Relaxed structures from a DFT study of Al(N(CH3)2)I2 adsorbed on Al-terminated Al3Ti(110)

They can include metastable forms and reference structures, such as a clean host or a free molecule. Learned potentials proposed many of the starting structures, and made any amorphous part.

A slab (Al67C2H6I2NTi18), relaxed in rev-vdW-DF2 with the first 48 atoms held:
96
Lattice="10.842 0 0 -2.7105 12.9145 0 0 0 25" pbc="T T F"
Al 1.355 2.152 6
Al 4.066 2.152 6
Al 6.776 2.152 6
Al 9.487 2.152 6
Al -1.355 6.457 6
Al 1.355 6.457 6
Al 4.066 6.457 6
Al 6.776 6.457 6
Al -1.355 10.762 6
Al 1.355 10.762 6
Al 4.066 10.762 6
Al 6.776 10.762 6
Al 0 0 7.355
Ti 2.711 0 7.355
Al 5.421 0 7.355
Ti 8.132 0 7.355
Ti 0 4.305 7.355
Al 2.71 4.305 7.355
Ti 5.421 4.305 7.355
Al 8.132 4.305 7.355
Al 0 8.61 7.355
Ti 2.711 8.61 7.355
Al 5.421 8.61 7.355
Ti 8.131 8.61 7.355
Al 1.355 2.152 8.71
Al 4.066 2.152 8.71
Al 6.776 2.152 8.71
Al 9.487 2.152 8.71
Al -1.355 6.457 8.71
Al 1.355 6.457 8.71
Al 4.066 6.457 8.71
Al 6.776 6.457 8.71
Al -1.355 10.762 8.71
Al 1.355 10.762 8.71
Al 4.066 10.762 8.71
Al 6.776 10.762 8.71
Ti 0 0 10.066
Al 2.711 0 10.066
Ti 5.421 0 10.066
Al 8.132 0 10.066
Al 0 4.305 10.066
Ti 2.71 4.305 10.066
Al 5.421 4.305 10.066
Ti 8.132 4.305 10.066
Ti 0 8.61 10.066
Al 2.711 8.61 10.066
Ti 5.421 8.61 10.066
Al 8.131 8.61 10.066
Al 4.059 2.148 11.45
Al 1.352 2.15 11.364
Al 6.772 2.154 11.378
Al 9.484 2.155 11.397
Al -1.35 6.465 11.41
Al 1.361 6.456 11.412
Al 4.07 6.453 11.413
Al 6.78 6.457 11.413
Al -1.358 10.76 11.384
Al 1.349 10.764 11.42
Al 4.065 10.761 11.387
Al 6.776 10.759 11.409
Ti 8.121 0.003 12.763
Ti 0.005 4.303 12.781
Ti 5.435 4.297 12.789
Ti 2.721 8.613 12.774
Ti 8.132 8.619 12.785
Ti -0.027 12.91 12.802
Al 10.806 0 12.894
Al 5.41 0.019 12.964
Al 2.724 4.273 13.009
Al 8.146 4.33 12.96
Al 0.006 8.647 12.977
Al 5.427 8.602 12.968
Al 1.303 2.142 13.977
Al 6.82 2.179 14
Al -1.401 10.785 14.019
Al 4.081 10.762 14.026
Al 9.481 2.138 14.059
Al -1.344 6.465 14.067
Al 1.364 6.472 14.065
Al 4.069 6.454 14.066
Al 6.78 6.459 14.069
Al 6.764 10.778 14.069
Al 4.12 2.158 14.225
Al 1.371 10.758 14.16
Al 2.683 0.144 15.538
H 5.661 0.353 16.22
N 3.925 1.589 16.152
H 2.408 3.052 16.513
C 5.185 1.161 16.794
H 5.892 2.01 16.855
I 0.995 10.787 16.917
I 0.519 0.445 17.031
C 3.343 2.687 16.962
H 4.054 3.531 17.012
H 4.995 0.794 17.817
H 3.12 2.343 17.985

A slab (Al67C2H6I2NTi18), relaxed in rev-vdW-DF2 with the first 48 atoms held:
96
Lattice="10.842 0 0 -2.7105 12.9145 0 0 0 25" pbc="T T F"
Al 1.355 2.152 6
Al 4.066 2.152 6
Al 6.776 2.152 6
Al 9.487 2.152 6
Al -1.355 6.457 6
Al 1.355 6.457 6
Al 4.066 6.457 6
Al 6.776 6.457 6
Al -1.355 10.762 6
Al 1.355 10.762 6
Al 4.066 10.762 6
Al 6.776 10.762 6
Al 0 0 7.355
Ti 2.711 0 7.355
Al 5.421 0 7.355
Ti 8.132 0 7.355
Ti 0 4.305 7.355
Al 2.71 4.305 7.355
Ti 5.421 4.305 7.355
Al 8.132 4.305 7.355
Al 0 8.61 7.355
Ti 2.711 8.61 7.355
Al 5.421 8.61 7.355
Ti 8.131 8.61 7.355
Al 1.355 2.152 8.71
Al 4.066 2.152 8.71
Al 6.776 2.152 8.71
Al 9.487 2.152 8.71
Al -1.355 6.457 8.71
Al 1.355 6.457 8.71
Al 4.066 6.457 8.71
Al 6.776 6.457 8.71
Al -1.355 10.762 8.71
Al 1.355 10.762 8.71
Al 4.066 10.762 8.71
Al 6.776 10.762 8.71
Ti 0 0 10.066
Al 2.711 0 10.066
Ti 5.421 0 10.066
Al 8.132 0 10.066
Al 0 4.305 10.066
Ti 2.71 4.305 10.066
Al 5.421 4.305 10.066
Ti 8.132 4.305 10.066
Ti 0 8.61 10.066
Al 2.711 8.61 10.066
Ti 5.421 8.61 10.066
Al 8.131 8.61 10.066
Al 9.488 2.149 11.407
Al 1.357 2.152 11.389
Al 4.072 2.153 11.421
Al 6.779 2.15 11.381
Al -1.353 6.46 11.399
Al 1.358 6.459 11.376
Al 4.072 6.452 11.449
Al 6.779 6.454 11.367
Al -1.361 10.765 11.411
Al 1.352 10.765 11.412
Al 4.062 10.763 11.414
Al 6.77 10.758 11.411
Ti 2.699 0.008 12.774
Ti 8.131 0.005 12.785
Ti 0.01 4.307 12.763
Ti 5.447 4.301 12.803
Ti 2.697 8.608 12.79
Ti 8.127 8.602 12.78
Al 8.167 4.308 12.895
Al 5.415 0.035 12.979
Al 2.721 4.321 12.963
Al -0.012 8.638 12.963
Al 5.406 8.575 13.006
Al 8.124 12.908 12.966
Al 1.338 2.153 14.027
Al 6.82 2.175 14.016
Al 6.829 6.448 13.98
Al 1.313 6.485 13.998
Al 9.498 2.169 14.067
Al -1.348 6.445 14.062
Al -1.361 10.769 14.068
Al 1.352 10.778 14.068
Al 4.057 10.759 14.068
Al 6.768 10.761 14.063
Al 4.049 2.147 14.163
Al 4.011 6.458 14.223
Al 5.45 4.446 15.542
H 2.469 4.651 16.211
N 4.203 5.889 16.15
H 5.709 7.363 16.51
C 2.943 5.456 16.79
I 4.422 2.171 16.915
H 2.236 6.305 16.857
I 7.609 4.75 17.04
C 4.78 6.986 16.964
H 4.062 7.823 17.025
H 3.134 5.082 17.81
H 5.016 6.637 17.983

A slab (Al67C2H6I2NTi18), relaxed in rev-vdW-DF2 with the first 48 atoms held:
96
Lattice="10.842 0 0 -2.7105 12.9145 0 0 0 25" pbc="T T F"
Al 1.355 2.152 6
Al 4.066 2.152 6
Al 6.776 2.152 6
Al 9.487 2.152 6
Al -1.355 6.457 6
Al 1.355 6.457 6
Al 4.066 6.457 6
Al 6.776 6.457 6
Al -1.355 10.762 6
Al 1.355 10.762 6
Al 4.066 10.762 6
Al 6.776 10.762 6
Al 0 0 7.355
Ti 2.711 0 7.355
Al 5.421 0 7.355
Ti 8.132 0 7.355
Ti 0 4.305 7.355
Al 2.71 4.305 7.355
Ti 5.421 4.305 7.355
Al 8.132 4.305 7.355
Al 0 8.61 7.355
Ti 2.711 8.61 7.355
Al 5.421 8.61 7.355
Ti 8.131 8.61 7.355
Al 1.355 2.152 8.71
Al 4.066 2.152 8.71
Al 6.776 2.152 8.71
Al 9.487 2.152 8.71
Al -1.355 6.457 8.71
Al 1.355 6.457 8.71
Al 4.066 6.457 8.71
Al 6.776 6.457 8.71
Al -1.355 10.762 8.71
Al 1.355 10.762 8.71
Al 4.066 10.762 8.71
Al 6.776 10.762 8.71
Ti 0 0 10.066
Al 2.711 0 10.066
Ti 5.421 0 10.066
Al 8.132 0 10.066
Al 0 4.305 10.066
Ti 2.71 4.305 10.066
Al 5.421 4.305 10.066
Ti 8.132 4.305 10.066
Ti 0 8.61 10.066
Al 2.711 8.61 10.066
Ti 5.421 8.61 10.066
Al 8.131 8.61 10.066
Al 1.355 2.146 11.422
Al 4.073 2.156 11.386
Al 6.779 2.153 11.378
Al 9.49 2.15 11.446
Al -1.353 6.457 11.411
Al 1.355 6.459 11.41
Al 4.068 6.462 11.41
Al 6.779 6.46 11.414
Al -1.355 10.767 11.402
Al 1.357 10.763 11.403
Al 4.071 10.761 11.411
Al 6.778 10.771 11.384
Ti 0.019 12.906 12.742
Ti 8.127 0.003 12.764
Ti 0.008 4.318 12.767
Ti 5.429 4.309 12.773
Ti 2.71 8.614 12.783
Ti 8.131 8.632 12.784
Al 0 0.02 12.929
Al 2.711 12.9 12.945
Al 2.716 4.316 12.966
Al 8.152 4.286 13.006
Al -0.003 8.628 12.997
Al 5.419 8.603 12.97
Al 6.75 2.139 13.998
Al 4.082 2.157 14.03
Al 6.762 10.775 14.034
Al 1.403 2.174 14.058
Al -1.355 6.469 14.062
Al 1.357 6.458 14.065
Al 4.07 6.459 14.07
Al 6.783 6.47 14.069
Al -1.36 10.819 14.12
Al 1.359 10.778 14.058
Al 4.067 10.771 14.064
Al 9.457 2.114 14.27
N 9.534 2.043 16.31
Al 0.552 1.452 16.381
H -0.687 4.084 16.412
H 8.538 0.171 16.505
H 8.392 3.827 16.568
H 7.508 1.597 16.802
C 9.385 3.425 16.841
C 8.519 1.175 16.949
I -2.121 11.757 16.922
H 9.487 3.434 17.938
H 8.704 1.096 18.034
I 1.866 2.577 18.253

A slab (Al67C2H6I2NTi18), relaxed in rev-vdW-DF2 with the first 48 atoms held:
96
Lattice="10.842 0 0 -2.7105 12.9145 0 0 0 25" pbc="T T F"
Al 1.355 2.152 6
Al 4.066 2.152 6
Al 6.776 2.152 6
Al 9.487 2.152 6
Al -1.355 6.457 6
Al 1.355 6.457 6
Al 4.066 6.457 6
Al 6.776 6.457 6
Al -1.355 10.762 6
Al 1.355 10.762 6
Al 4.066 10.762 6
Al 6.776 10.762 6
Al 0 0 7.355
Ti 2.711 0 7.355
Al 5.421 0 7.355
Ti 8.132 0 7.355
Ti 0 4.305 7.355
Al 2.71 4.305 7.355
Ti 5.421 4.305 7.355
Al 8.132 4.305 7.355
Al 0 8.61 7.355
Ti 2.711 8.61 7.355
Al 5.421 8.61 7.355
Ti 8.131 8.61 7.355
Al 1.355 2.152 8.71
Al 4.066 2.152 8.71
Al 6.776 2.152 8.71
Al 9.487 2.152 8.71
Al -1.355 6.457 8.71
Al 1.355 6.457 8.71
Al 4.066 6.457 8.71
Al 6.776 6.457 8.71
Al -1.355 10.762 8.71
Al 1.355 10.762 8.71
Al 4.066 10.762 8.71
Al 6.776 10.762 8.71
Ti 0 0 10.066
Al 2.711 0 10.066
Ti 5.421 0 10.066
Al 8.132 0 10.066
Al 0 4.305 10.066
Ti 2.71 4.305 10.066
Al 5.421 4.305 10.066
Ti 8.132 4.305 10.066
Ti 0 8.61 10.066
Al 2.711 8.61 10.066
Ti 5.421 8.61 10.066
Al 8.131 8.61 10.066
Al 4.069 2.149 11.397
Al 1.358 2.155 11.365
Al 6.78 2.151 11.378
Al 9.493 2.158 11.45
Al -1.35 6.456 11.419
Al 1.358 6.46 11.384
Al 4.066 6.46 11.409
Al 6.777 6.458 11.388
Al -1.361 10.763 11.412
Al 1.35 10.755 11.41
Al 4.062 10.762 11.413
Al 6.772 10.766 11.413
Ti 2.706 0.002 12.781
Ti 8.117 0.008 12.789
Ti 0.026 4.309 12.802
Ti 5.432 4.302 12.763
Ti 2.71 8.601 12.785
Ti 8.121 8.606 12.774
Al 2.746 4.303 12.894
Al 10.828 0.032 13.01
Al 8.142 4.285 12.963
Al -0.006 8.572 12.977
Al 5.415 8.617 12.968
Al 2.696 12.889 12.96
Al 6.732 2.126 14
Al 1.407 2.162 13.98
Al 1.401 6.435 14.018
Al 6.761 6.457 14.027
Al 4.071 2.167 14.059
Al 4.078 6.441 14.069
Al -1.364 10.747 14.065
Al 1.344 10.754 14.067
Al 4.062 10.76 14.069
Al 6.773 10.765 14.067
Al 9.431 2.148 14.225
Al 9.471 6.461 14.159
Al 0.027 4.161 15.539
N 9.622 2.72 16.151
H 7.891 3.964 16.213
H 0.287 1.248 16.517
C 8.362 3.155 16.79
H 7.652 2.309 16.853
I -0.981 6.434 16.918
H 9.479 0.782 17.018
C 10.196 1.621 16.966
I 2.19 3.841 17.032
H 8.552 3.524 17.812
H 10.422 1.967 17.987
